Relaxed structures: C2/m CuAl(001) on F-43m BeTe(100)

4 cells of CuAl(001) on 6 of BeTe(100), with [010] along [01-1]; the film is strained by +0.4% and −1.7% in the plane and +0.5% along its normal. The learned potential PET-MAD placed the film on the substrate, for up to three pairs of terminations. DFT then relaxed up to 6 Å on each side of the interface, with the rest of the substrate held and the rest of the film rigid, and the same atoms of each slab alone.

The interface (60 Al, 42 Be, 60 Cu and 42 Te atoms), relaxed in r2SCAN+rVV10:
204
Lattice="0 7.983 0 -11.9745 -3.9915 0 0 0 48" pbc="T T F"
Te -5.982 -0.202 6.621
Te -9.977 0.2 6.623
Te -1.994 0.2 6.623
Te -9.974 3.789 6.621
Te -1.991 3.789 6.621
Te -5.985 4.192 6.623
Be -9.898 -1.996 6.866
Be -5.907 1.995 6.866
Be -1.915 5.987 6.866
Be -11.971 -3.981 8.085
Be -11.971 -0.008 8.088
Be -7.98 0.01 8.085
Be -3.988 -0.008 8.088
Be -7.98 3.984 8.088
Be -3.988 4.002 8.085
Te -11.96 -1.996 9.544
Te -7.998 -1.993 9.535
Te -7.968 1.995 9.544
Te -4.006 1.998 9.535
Te -3.977 5.987 9.544
Te -0.015 5.99 9.535
Be -9.979 -1.996 10.941
Be -5.987 -1.996 10.941
Be -9.979 1.996 10.941
Be -5.987 1.996 10.941
Be -1.996 1.996 10.941
Be -1.996 5.987 10.941
Te -9.979 0 12.352
Te -5.987 0 12.352
Te -1.996 0 12.352
Te -9.979 3.991 12.352
Te -5.987 3.991 12.352
Te -1.996 3.991 12.352
Be -7.983 0 13.764
Be -3.992 0 13.764
Be 0 0 13.764
Be -7.983 3.991 13.764
Be -3.992 3.991 13.764
Be 0 3.991 13.764
Te -7.983 -1.996 15.175
Te -7.983 1.996 15.175
Te -3.992 1.996 15.175
Te 0 1.996 15.175
Te -3.992 5.987 15.175
Te 0 5.987 15.175
Be -9.979 -1.996 16.586
Be -5.987 -1.996 16.586
Be -9.979 1.996 16.586
Be -5.987 1.996 16.586
Be -1.996 1.996 16.586
Be -1.996 5.987 16.586
Te -9.979 0 17.997
Te -5.987 0 17.997
Te -1.996 0 17.997
Te -9.979 3.991 17.997
Te -5.987 3.991 17.997
Te -1.996 3.991 17.997
Be -7.976 -0.006 19.407
Be -4.002 0.004 19.419
Be -0.004 0.024 19.387
Be -7.982 3.994 19.402
Be -4.003 3.987 19.419
Be -0.005 4.023 19.382
Te -7.959 -2.003 20.822
Te -7.983 1.996 20.805
Te -4.047 1.997 20.846
Te -0.021 2.035 20.782
Te -4.023 5.984 20.832
Te -0.025 6.019 20.8
Be -9.991 -1.971 22.156
Be -9.986 2.036 22.17
Be -2.014 2.014 22.185
Be -2.024 6.04 22.206
Be -6.064 1.933 22.306
Be -5.981 5.92 22.311
Te -10.045 4.043 23.526
Te -9.968 0.044 23.555
Te -1.948 0.06 23.589
Te -2.05 4.032 23.594
Te -6.185 -0.096 23.739
Te -5.91 3.881 23.789
Be -4.111 0.255 24.785
Be -0.021 4.142 24.889
Be -7.986 4.257 24.882
Cu -3.968 2.406 25.864
Cu -8.263 -1.604 26.011
Cu -9.931 4.339 26.029
Cu -9.997 0.341 26.059
Cu -2.271 0.335 26.075
Cu -8.304 2.275 26.125
Cu -2.222 4.335 26.081
Cu -3.894 6.303 26.078
Al -6.133 -1.651 27.197
Al -6.152 2.344 27.217
Al -4.274 0.399 27.299
Al -0.185 0.374 27.26
Al -0.208 4.321 27.345
Al -10.263 -1.654 27.364
Al -10.315 2.341 27.353
Al -4.215 4.318 27.4
Al -8.042 4.354 27.535
Al -2.143 2.317 27.634
Al -8.099 0.309 27.66
Al -2.091 6.339 27.677
Cu -6.01 0.344 28.926
Cu -10.311 4.336 28.935
Cu -6.051 4.337 28.919
Cu -10.368 0.338 29.01
Cu -4.386 2.34 29.012
Cu -0.049 2.343 28.978
Cu -4.379 6.328 29.007
Cu -0.038 6.331 28.988
Al -6.723 -1.645 30.217
Al -0.732 0.352 30.222
Al -6.732 2.343 30.217
Cu -8.183 4.337 30.242
Al -9.637 -1.66 30.28
Cu -8.183 0.341 30.263
Al -3.663 0.343 30.276
Al -9.637 2.344 30.275
Cu -2.208 2.338 30.264
Al -3.668 4.336 30.281
Al -0.763 4.34 30.26
Cu -2.205 6.348 30.271
Cu -11.96 -1.64 31.546
Cu -5.972 0.356 31.546
Cu -11.96 2.351 31.546
Cu -5.972 4.347 31.546
Cu -10.335 0.338 31.631
Cu -4.347 2.333 31.631
Cu -10.335 4.329 31.631
Cu -4.347 6.325 31.631
Al -8.232 0.362 32.857
Al -2.244 2.358 32.857
Al -8.232 4.353 32.857
Al -2.244 6.349 32.857
Al -6.228 -1.647 33.088
Al -0.241 0.349 33.088
Al -6.228 2.345 33.088
Al -0.241 4.34 33.088
Al -10.213 -1.664 33.324
Al -4.226 0.331 33.324
Al -10.213 2.327 33.324
Al -4.226 4.323 33.324
Cu -8.108 -1.639 34.544
Cu -2.12 0.357 34.544
Cu -8.108 2.352 34.544
Cu -2.12 4.348 34.544
Cu -6.481 0.341 34.634
Cu -0.494 2.336 34.634
Cu -6.481 4.332 34.634
Cu -0.494 6.328 34.634
Al -11.702 -3.644 35.934
Cu -10.255 -1.649 35.909
Al -5.714 -1.648 35.934
Al -11.702 0.347 35.934
Al -8.811 0.349 35.884
Cu -4.268 0.347 35.909
Cu -10.255 2.342 35.909
Al -5.714 2.343 35.934
Al -2.823 2.344 35.884
Al -8.811 4.34 35.884
Cu -4.268 4.338 35.909
Al -2.823 6.336 35.884
Cu -8.048 -1.648 37.19
Cu -6.436 0.348 37.237
Cu -2.061 0.348 37.19
Cu -8.048 2.344 37.19
Cu -0.449 2.343 37.237
Cu -6.436 4.339 37.237
Cu -2.061 4.339 37.19
Cu -0.449 6.335 37.237
Al -10.305 -1.649 38.443
Al -4.318 0.347 38.443
Al -10.305 2.343 38.443
Al -4.318 4.338 38.443
Al -8.323 0.348 38.699
Al -2.336 2.343 38.699
Al -8.323 4.339 38.699
Al -2.336 6.335 38.699
Al -6.305 -1.65 38.945
Al -0.318 0.346 38.945
Al -6.305 2.342 38.945
Al -0.318 4.338 38.945
Cu -10.17 0.348 40.221
Cu -4.183 2.344 40.221
Cu -10.17 4.339 40.221
Cu -4.183 6.335 40.221
Cu -8.618 -1.648 40.289
Cu -2.631 0.348 40.289
Cu -8.618 2.344 40.289
Cu -2.631 4.339 40.289
Al -10.999 -1.647 41.315
Al -5.012 0.349 41.315
Al -10.999 2.345 41.315
Al -5.012 4.341 41.315
Cu -6.403 -1.646 41.433
Cu -0.416 0.35 41.433
Cu -6.403 2.346 41.433
Cu -0.416 4.342 41.433
Al -7.814 0.349 41.46
Al -1.827 2.345 41.46
Al -7.814 4.341 41.46
Al -1.827 6.337 41.46

The strained slab of C2/m CuAl(001) alone (60 Al and 60 Cu atoms), relaxed in r2SCAN+rVV10:
120
Lattice="0 7.983 0 -11.9745 -3.9915 0 0 0 28.8" pbc="T T F"
Cu -9.935 0.361 6.728
Cu -3.948 2.356 6.728
Cu -9.935 4.352 6.728
Cu -3.948 6.348 6.728
Cu -8.36 -1.633 6.785
Cu -2.373 0.363 6.785
Cu -8.36 2.359 6.785
Cu -2.373 4.355 6.785
Al -10.409 -1.633 7.921
Al -6.212 -1.634 7.86
Al -4.421 0.363 7.921
Al -0.225 0.362 7.86
Al -10.409 2.358 7.921
Al -6.212 2.357 7.86
Al -4.421 4.354 7.921
Al -0.225 4.353 7.86
Al -8.098 0.36 8.277
Al -2.111 2.355 8.277
Al -8.098 4.351 8.277
Al -2.111 6.347 8.277
Cu -10.396 0.362 9.607
Cu -6.063 0.365 9.61
Cu -4.409 2.358 9.607
Cu -0.075 2.36 9.61
Cu -10.396 4.354 9.607
Cu -6.063 4.356 9.61
Cu -4.409 6.349 9.607
Cu -0.075 6.352 9.61
Al -6.79 -1.627 10.838
Al -0.803 0.369 10.838
Al -6.79 2.364 10.838
Al -0.803 4.36 10.838
Al -9.693 -1.633 10.905
Cu -8.243 0.367 10.9
Al -3.706 0.362 10.905
Al -9.693 2.358 10.905
Cu -2.256 2.363 10.9
Cu -8.243 4.359 10.9
Al -3.706 4.354 10.905
Cu -2.256 6.354 10.9
Cu -10.398 0.358 12.248
Cu -6.036 0.376 12.163
Cu -4.411 2.353 12.248
Cu -0.048 2.371 12.163
Cu -10.398 4.349 12.248
Cu -6.036 4.367 12.163
Cu -4.411 6.345 12.248
Cu -0.048 6.363 12.163
Al -8.295 0.382 13.475
Al -2.308 2.378 13.475
Al -8.295 4.373 13.475
Al -2.308 6.369 13.475
Al -6.292 -1.627 13.705
Al -0.304 0.369 13.705
Al -6.292 2.365 13.705
Al -0.304 4.36 13.705
Al -10.277 -1.644 13.941
Al -4.289 0.351 13.941
Al -10.277 2.347 13.941
Al -4.289 4.343 13.941
Cu -8.171 -1.619 15.162
Cu -2.184 0.377 15.162
Cu -8.171 2.372 15.162
Cu -2.184 4.368 15.162
Cu -6.544 0.361 15.251
Cu -0.557 2.356 15.251
Cu -6.544 4.352 15.251
Cu -0.557 6.348 15.251
Cu -10.318 -1.629 16.526
Al -8.874 0.369 16.502
Cu -4.331 0.367 16.526
Cu -10.318 2.362 16.526
Al -2.887 2.364 16.502
Al -8.874 4.36 16.502
Cu -4.331 4.358 16.526
Al -2.887 6.356 16.502
Al -11.765 -3.624 16.551
Al -5.778 -1.628 16.551
Al -11.765 0.368 16.551
Al -5.778 2.363 16.551
Cu -8.111 -1.628 17.807
Cu -2.124 0.368 17.807
Cu -8.111 2.363 17.807
Cu -2.124 4.359 17.807
Cu -6.499 0.368 17.855
Cu -0.512 2.363 17.855
Cu -6.499 4.359 17.855
Cu -0.512 6.355 17.855
Al -10.368 -1.629 19.061
Al -4.381 0.367 19.061
Al -10.368 2.363 19.061
Al -4.381 4.358 19.061
Al -8.386 0.367 19.316
Al -2.399 2.363 19.316
Al -8.386 4.359 19.316
Al -2.399 6.355 19.316
Al -6.368 -1.63 19.562
Al -0.381 0.366 19.562
Al -6.368 2.362 19.562
Al -0.381 4.358 19.562
Cu -10.233 0.368 20.838
Cu -4.246 2.364 20.838
Cu -10.233 4.359 20.838
Cu -4.246 6.355 20.838
Cu -8.681 -1.628 20.906
Cu -2.694 0.368 20.906
Cu -8.681 2.364 20.906
Cu -2.694 4.359 20.906
Al -11.063 -1.627 21.933
Al -5.076 0.369 21.933
Al -11.063 2.365 21.933
Al -5.076 4.361 21.933
Cu -6.466 -1.625 22.05
Al -7.878 0.369 22.078
Cu -0.479 0.37 22.05
Cu -6.466 2.366 22.05
Al -1.89 2.365 22.078
Al -7.878 4.361 22.078
Cu -0.479 4.362 22.05
Al -1.89 6.357 22.078

The interface (60 Al, 42 Be, 60 Cu and 42 Te atoms), relaxed in r2SCAN+rVV10:
204
Lattice="0 7.983 0 -11.9745 -3.9915 0 0 0 48" pbc="T T F"
Te -5.982 -0.202 6.74
Te -9.977 0.2 6.742
Te -1.994 0.2 6.742
Te -9.974 3.789 6.74
Te -1.991 3.789 6.74
Te -5.985 4.192 6.742
Be -9.898 -1.996 6.986
Be -5.907 1.995 6.986
Be -1.915 5.987 6.986
Be -11.971 -3.981 8.205
Be -11.971 -0.008 8.207
Be -7.98 0.01 8.205
Be -3.988 -0.008 8.207
Be -7.98 3.984 8.207
Be -3.988 4.002 8.205
Te -11.96 -1.996 9.664
Te -7.998 -1.993 9.654
Te -7.968 1.995 9.664
Te -4.006 1.998 9.654
Te -3.977 5.987 9.664
Te -0.015 5.99 9.654
Be -9.979 -1.996 11.061
Be -5.987 -1.996 11.061
Be -9.979 1.996 11.061
Be -5.987 1.996 11.061
Be -1.996 1.996 11.061
Be -1.996 5.987 11.061
Te -9.979 0 12.472
Te -5.987 0 12.472
Te -1.996 0 12.472
Te -9.979 3.991 12.472
Te -5.987 3.991 12.472
Te -1.996 3.991 12.472
Be -7.983 0 13.883
Be -3.992 0 13.883
Be 0 0 13.883
Be -7.983 3.991 13.883
Be -3.992 3.991 13.883
Be 0 3.991 13.883
Te -7.983 -1.996 15.294
Te -7.983 1.996 15.294
Te -3.992 1.996 15.294
Te 0 1.996 15.294
Te -3.992 5.987 15.294
Te 0 5.987 15.294
Be -9.979 -1.996 16.705
Be -5.987 -1.996 16.705
Be -9.979 1.996 16.705
Be -5.987 1.996 16.705
Be -1.996 1.996 16.705
Be -1.996 5.987 16.705
Te -9.979 0 18.117
Te -5.987 0 18.117
Te -1.996 0 18.117
Te -9.979 3.991 18.117
Te -5.987 3.991 18.117
Te -1.996 3.991 18.117
Be -11.963 -3.967 19.522
Be -11.968 0.041 19.525
Be -7.994 0.009 19.531
Be -3.996 0.095 19.489
Be -7.988 4.015 19.533
Be -3.998 4.062 19.503
Te -11.928 2.041 20.947
Te -7.985 2.015 20.938
Te -0.007 2.035 20.915
Te -4.015 2.091 20.92
Te -4.002 6.105 20.869
Te -8.03 -1.972 20.96
Be -2.009 6.141 22.243
Be -5.978 -1.903 22.269
Be -6.012 2.101 22.34
Be -2 2.165 22.287
Be -10.067 -2.051 22.399
Be -9.913 1.955 22.413
Te -2.09 4.21 23.622
Te -2.017 0.187 23.666
Te -5.885 4.151 23.681
Te -5.993 0.101 23.758
Te -9.883 -0.116 23.874
Te -10.086 3.898 23.881
Be -11.952 0.706 24.709
Be -7.994 4.704 24.736
Be -3.965 0.368 25.134
Cu -7.859 -0.997 25.757
Cu -0.094 6.964 25.821
Cu -1.696 0.95 26.061
Cu -6.25 4.998 26.133
Cu -1.687 4.965 26.063
Cu -6.211 0.921 26.166
Cu -7.635 2.924 26.182
Cu -0.252 2.928 26.211
Al -11.4 1.029 27.228
Al -2.543 2.968 27.217
Al -8.516 5.005 27.213
Al -2.44 6.942 27.247
Al -11.377 -3.043 27.301
Al -8.545 0.968 27.287
Cu -3.934 0.955 27.29
Al -5.351 2.968 27.272
Cu -3.931 4.979 27.343
Cu -9.952 -1.014 27.377
Al -5.362 -1.041 27.354
Cu -9.921 2.976 27.387
Cu -7.717 -0.998 28.51
Cu -1.745 0.995 28.58
Cu -1.744 4.959 28.6
Cu -6.086 0.995 28.668
Cu -7.752 2.998 28.66
Cu -0.084 3.002 28.704
Cu -6.092 4.959 28.656
Cu -0.099 6.979 28.651
Al -9.97 -0.971 29.919
Al -3.988 1.006 29.871
Al -9.993 2.998 29.931
Al -3.994 5.006 29.896
Al -7.99 0.985 30.105
Al -2.009 2.995 30.109
Al -7.995 5.016 30.096
Al -1.996 6.979 30.105
Al -11.943 -2.986 30.335
Al -5.973 -0.991 30.35
Al -11.95 1.013 30.352
Al -5.947 2.998 30.353
Cu -9.85 -2.979 31.583
Cu -3.863 -0.984 31.583
Cu -9.85 1.012 31.583
Cu -3.863 3.008 31.583
Cu -8.223 -1 31.672
Cu -2.236 0.996 31.672
Cu -8.223 2.992 31.672
Cu -2.236 4.987 31.672
Al -10.553 -0.992 32.923
Cu -6.01 -0.994 32.948
Al -4.566 1.004 32.923
Cu -0.023 1.002 32.948
Al -10.553 3 32.923
Cu -6.01 2.998 32.948
Al -4.566 4.995 32.923
Cu -0.023 4.994 32.948
Al -7.457 1.003 32.973
Al -1.469 2.998 32.973
Al -7.457 4.994 32.973
Al -1.469 6.99 32.973
Cu -9.786 -2.981 34.224
Cu -3.799 -0.985 34.224
Cu -9.786 1.011 34.224
Cu -3.799 3.007 34.224
Cu -8.161 -1.003 34.309
Cu -2.173 0.993 34.309
Cu -8.161 2.989 34.309
Cu -2.173 4.984 34.309
Al -6.058 -0.978 35.535
Al -0.07 1.017 35.535
Al -6.058 3.013 35.535
Al -0.07 5.009 35.535
Al -10.042 -0.991 35.766
Al -4.054 1.004 35.766
Al -10.042 3 35.766
Al -4.054 4.996 35.766
Al -8.039 0.987 36.001
Al -2.052 2.982 36.001
Al -8.039 4.978 36.001
Al -2.052 6.974 36.001
Cu -11.92 -0.988 37.22
Cu -5.933 1.008 37.22
Cu -11.92 3.004 37.22
Cu -5.933 5 37.22
Cu -10.303 -2.987 37.269
Cu -4.315 -0.991 37.269
Cu -10.303 1.004 37.269
Cu -4.315 3 37.269
Cu -8.103 1.005 38.524
Cu -2.116 3.001 38.524
Cu -8.103 4.996 38.524
Cu -2.116 6.992 38.524
Al -9.546 -0.991 38.6
Al -6.651 -0.989 38.561
Al -3.559 1.005 38.6
Al -0.663 1.007 38.561
Al -9.546 3.001 38.6
Al -6.651 3.003 38.561
Al -3.559 4.996 38.6
Al -0.663 4.999 38.561
Cu -10.28 -2.987 39.906
Cu -11.898 -0.989 39.867
Cu -4.293 -0.991 39.906
Cu -10.28 1.005 39.906
Cu -5.91 1.006 39.867
Cu -11.898 3.002 39.867
Cu -4.293 3 39.906
Cu -5.91 4.998 39.867
Al -8.094 1.003 41.087
Al -2.107 2.999 41.087
Al -8.094 4.995 41.087
Al -2.107 6.99 41.087
Al -10.015 -0.992 41.508
Al -6.205 -0.99 41.503
Al -4.027 1.004 41.508
Al -0.218 1.006 41.503
Al -10.015 3 41.508
Al -6.205 3.001 41.503
Al -4.027 4.995 41.508
Al -0.218 4.997 41.503

The strained slab of C2/m CuAl(001) alone (60 Al and 60 Cu atoms), relaxed in r2SCAN+rVV10:
120
Lattice="0 7.983 0 -11.9745 -3.9915 0 0 0 28.8" pbc="T T F"
Cu -7.652 -0.744 6.683
Cu -6.285 1.252 6.713
Cu -1.665 1.252 6.683
Cu -7.652 3.248 6.683
Cu -0.298 3.248 6.713
Cu -6.285 5.243 6.713
Cu -1.665 5.243 6.683
Cu -0.298 7.239 6.713
Al -8.558 -2.74 7.75
Al -2.571 -0.744 7.75
Al -8.558 1.251 7.749
Al -2.571 3.247 7.75
Al -11.402 -2.739 7.796
Al -5.415 -0.743 7.797
Al -11.402 1.252 7.796
Al -5.415 3.248 7.796
Cu -9.971 -0.744 7.951
Cu -3.983 1.252 7.951
Cu -9.971 3.247 7.95
Cu -3.983 5.243 7.951
Cu -7.795 -0.746 9.214
Cu -1.808 1.249 9.214
Cu -7.795 3.245 9.214
Cu -1.808 5.241 9.214
Cu -6.141 1.255 9.262
Cu -0.154 3.251 9.262
Cu -6.141 5.247 9.262
Cu -0.154 7.242 9.262
Al -10.051 -0.738 10.492
Al -4.064 1.258 10.492
Al -10.051 3.254 10.492
Al -4.064 5.249 10.492
Al -8.075 1.249 10.658
Al -2.087 3.245 10.658
Al -8.075 5.24 10.658
Al -2.087 7.236 10.658
Al -6.007 -0.737 10.907
Al -0.02 1.258 10.907
Al -6.007 3.254 10.907
Al -0.02 5.25 10.907
Cu -9.92 -2.729 12.15
Cu -3.933 -0.734 12.15
Cu -9.92 1.262 12.15
Cu -3.933 3.258 12.15
Cu -8.294 -0.75 12.239
Cu -2.306 1.246 12.239
Cu -8.294 3.242 12.239
Cu -2.306 5.237 12.239
Al -10.623 -0.742 13.49
Cu -6.08 -0.744 13.515
Al -7.527 1.253 13.539
Al -4.636 1.254 13.49
Cu -0.093 1.252 13.515
Al -10.623 3.25 13.49
Cu -6.08 3.248 13.515
Al -1.54 3.249 13.539
Al -7.527 5.244 13.539
Al -4.636 5.245 13.49
Cu -0.093 5.244 13.515
Al -1.54 7.24 13.539
Cu -9.856 -2.73 14.79
Cu -3.869 -0.735 14.79
Cu -9.856 1.261 14.79
Cu -3.869 3.257 14.79
Cu -8.231 -0.753 14.876
Cu -2.244 1.243 14.876
Cu -8.231 3.239 14.876
Cu -2.244 5.235 14.876
Al -6.128 -0.728 16.102
Al -0.141 1.267 16.102
Al -6.128 3.263 16.102
Al -0.141 5.259 16.102
Al -10.112 -0.741 16.332
Al -4.125 1.254 16.332
Al -10.112 3.25 16.332
Al -4.125 5.246 16.332
Al -8.11 1.237 16.568
Al -2.123 3.232 16.568
Al -8.11 5.228 16.568
Al -2.123 7.224 16.568
Cu -10.373 -2.737 17.836
Cu -4.386 -0.741 17.836
Cu -10.373 1.254 17.836
Cu -6.003 1.258 17.787
Cu -4.386 3.25 17.836
Cu -0.016 3.254 17.787
Cu -6.003 5.25 17.787
Cu -0.016 7.246 17.787
Al -6.721 -0.739 19.128
Cu -8.173 1.255 19.09
Al -0.734 1.257 19.128
Al -6.721 3.253 19.128
Cu -2.186 3.251 19.09
Cu -8.173 5.246 19.09
Al -0.734 5.249 19.128
Cu -2.186 7.242 19.09
Al -9.617 -0.741 19.167
Al -3.63 1.255 19.167
Al -9.617 3.251 19.167
Al -3.63 5.247 19.167
Cu -11.968 -0.739 20.433
Cu -5.981 1.256 20.433
Cu -11.968 3.252 20.433
Cu -5.981 5.248 20.433
Cu -10.351 -2.737 20.472
Cu -4.363 -0.741 20.472
Cu -10.351 1.255 20.472
Cu -4.363 3.25 20.472
Al -8.164 1.253 21.654
Al -2.177 3.249 21.654
Al -8.164 5.245 21.654
Al -2.177 7.24 21.654
Al -10.085 -0.742 22.075
Al -6.276 -0.74 22.07
Al -4.098 1.254 22.075
Al -0.288 1.256 22.07
Al -10.085 3.25 22.075
Al -6.276 3.251 22.07
Al -4.098 5.246 22.075
Al -0.288 5.247 22.07

The interface (60 Al, 42 Be, 60 Cu and 42 Te atoms), relaxed in r2SCAN+rVV10:
204
Lattice="0 7.983 0 -11.9745 -3.9915 0 0 0 50.4" pbc="T T F"
Te -5.982 -0.202 7.684
Te -9.977 0.2 7.686
Te -1.994 0.2 7.686
Te -9.974 3.789 7.684
Te -1.991 3.789 7.684
Te -5.985 4.192 7.686
Be -9.898 -1.996 7.929
Be -5.907 1.995 7.929
Be -1.915 5.987 7.929
Be -11.971 -3.981 9.149
Be -7.98 0.01 9.149
Be -3.988 4.002 9.149
Be -11.971 -0.008 9.151
Be -3.988 -0.008 9.151
Be -7.98 3.984 9.151
Te -11.96 -1.996 10.607
Te -7.998 -1.993 10.598
Te -7.968 1.995 10.607
Te -4.006 1.998 10.598
Te -3.977 5.987 10.607
Te -0.015 5.99 10.598
Be -9.979 -1.996 12.004
Be -5.987 -1.996 12.004
Be -9.979 1.996 12.004
Be -5.987 1.996 12.004
Be -1.996 1.996 12.004
Be -1.996 5.987 12.004
Te -9.979 0 13.415
Te -5.987 0 13.415
Te -1.996 0 13.415
Te -9.979 3.991 13.415
Te -5.987 3.991 13.415
Te -1.996 3.991 13.415
Be -7.983 0 14.827
Be -3.992 0 14.827
Be 0 0 14.827
Be -7.983 3.991 14.827
Be -3.992 3.991 14.827
Be 0 3.991 14.827
Te -7.983 -1.996 16.238
Te -7.983 1.996 16.238
Te -3.992 1.996 16.238
Te 0 1.996 16.238
Te -3.992 5.987 16.238
Te 0 5.987 16.238
Be -9.979 -1.996 17.649
Be -5.987 -1.996 17.649
Be -9.979 1.996 17.649
Be -5.987 1.996 17.649
Be -1.996 1.996 17.649
Be -1.996 5.987 17.649
Te -9.979 0 19.06
Te -5.987 0 19.06
Te -1.996 0 19.06
Te -9.979 3.991 19.06
Te -5.987 3.991 19.06
Te -1.996 3.991 19.06
Be -11.973 0.003 20.447
Be -7.983 0.002 20.469
Be -3.991 0.003 20.479
Be 0 0.002 20.462
Be -7.984 3.992 20.458
Be -3.993 3.994 20.468
Te -11.966 -1.98 21.854
Te -7.989 -2.003 21.87
Te -11.969 1.986 21.858
Te -7.988 2.007 21.873
Te -3.992 2.011 21.894
Te -3.995 5.979 21.893
Be -9.986 -1.995 23.29
Be -9.986 1.999 23.291
Be -6.002 2.018 23.292
Be -1.972 2.023 23.268
Be -6.003 5.974 23.291
Be -1.977 5.972 23.27
Te -1.883 0.007 24.61
Te -9.867 0.001 24.673
Te -6.115 0.004 24.651
Te -10.122 3.995 24.659
Te -6.036 3.997 24.721
Te -1.923 3.998 24.706
Be -3.996 0.022 25.735
Be -11.894 0.01 26.046
Be -8.082 3.994 25.977
Al -8.418 -1.932 27.339
Cu -9.989 0.007 27.329
Al -2.254 0.01 27.285
Al -8.415 1.944 27.334
Cu -9.961 4.001 27.324
Al -2.643 3.995 27.324
Al -5.698 0.009 27.357
Al -5.349 3.996 27.37
Al -11.474 -2.046 27.461
Cu -3.987 1.831 27.465
Al -11.47 2.058 27.461
Cu -3.985 6.166 27.468
Cu -7.721 3.996 28.495
Cu -1.813 2.014 28.626
Cu -0.232 3.999 28.567
Cu -1.813 5.98 28.615
Cu -6.152 -1.997 28.68
Cu -7.834 0.007 28.684
Cu -0.157 0.008 28.716
Cu -6.151 2.013 28.683
Al -10.102 0.009 29.896
Al -10.001 4.001 29.872
Al -4.075 2.014 29.961
Al -4.076 5.982 29.962
Al -2.11 0.004 30.129
Al -8.043 -2.025 30.152
Al -8.041 2.038 30.154
Al -2.047 4.002 30.16
Al -6.024 0.012 30.408
Al -0.048 1.983 30.382
Al -6.053 4.002 30.398
Al -0.055 6.02 30.383
Cu -9.935 -1.988 31.615
Cu -8.307 0.007 31.641
Cu -9.937 2.002 31.612
Cu -3.947 3.998 31.621
Cu -3.936 0.007 31.656
Cu -2.296 2.004 31.685
Cu -8.32 3.998 31.726
Cu -2.296 5.991 31.686
Al -10.643 0.007 32.944
Al -4.655 2.002 32.944
Al -10.643 3.998 32.944
Al -4.655 5.994 32.944
Al -7.546 -1.99 32.993
Cu -6.1 0.005 32.969
Al -1.559 0.005 32.993
Al -7.546 2.001 32.993
Cu -0.113 2 32.969
Cu -6.1 3.996 32.969
Al -1.559 3.997 32.993
Cu -0.113 5.992 32.969
Cu -9.876 -1.982 34.244
Cu -3.888 0.014 34.244
Cu -9.876 2.009 34.244
Cu -3.888 4.005 34.244
Cu -8.251 -0.004 34.329
Cu -2.263 1.991 34.329
Cu -8.251 3.987 34.329
Cu -2.263 5.983 34.329
Al -6.147 0.02 35.556
Al -0.16 2.016 35.556
Al -6.147 4.011 35.556
Al -0.16 6.007 35.556
Al -10.132 0.007 35.786
Al -4.144 2.003 35.786
Al -10.132 3.999 35.786
Al -4.144 5.994 35.786
Al -8.129 -2.006 36.022
Al -2.142 -0.011 36.022
Al -8.129 1.985 36.022
Al -2.142 3.981 36.022
Cu -6.024 -1.981 37.243
Cu -0.036 0.015 37.243
Cu -6.024 2.01 37.243
Cu -0.036 4.006 37.243
Cu -10.384 -1.997 37.332
Cu -4.397 -0.001 37.332
Cu -10.384 1.994 37.332
Cu -4.397 3.99 37.332
Cu -8.175 -1.99 38.59
Al -9.611 0.004 38.635
Al -6.738 0.009 38.577
Cu -2.187 0.006 38.59
Cu -8.175 2.001 38.59
Al -3.623 2 38.635
Al -0.751 2.005 38.577
Al -9.611 3.996 38.635
Al -6.738 4.001 38.577
Cu -2.187 3.997 38.59
Al -3.623 5.992 38.635
Al -0.751 5.997 38.577
Cu -10.357 -1.99 39.878
Cu -5.988 -1.989 39.86
Cu -4.369 0.006 39.878
Cu -0.001 0.007 39.86
Cu -10.357 2.002 39.878
Cu -5.988 2.003 39.86
Cu -4.369 3.997 39.878
Cu -0.001 3.998 39.86
Al -8.286 -1.989 41.178
Al -2.299 0.006 41.178
Al -8.286 2.002 41.178
Al -2.299 3.998 41.178
Al -6.084 0.007 41.508
Al -0.097 2.003 41.508
Al -6.084 3.999 41.508
Al -0.097 5.995 41.508
Al -10.209 0.006 41.625
Al -4.221 2.002 41.625
Al -10.209 3.998 41.625
Al -4.221 5.993 41.625
Cu -8.089 0.006 42.705
Cu -2.102 2.002 42.705
Cu -8.089 3.997 42.705
Cu -2.102 5.993 42.705
Cu -6.465 -1.99 42.767
Cu -0.478 0.006 42.767
Cu -6.465 2.002 42.767
Cu -0.478 3.997 42.767
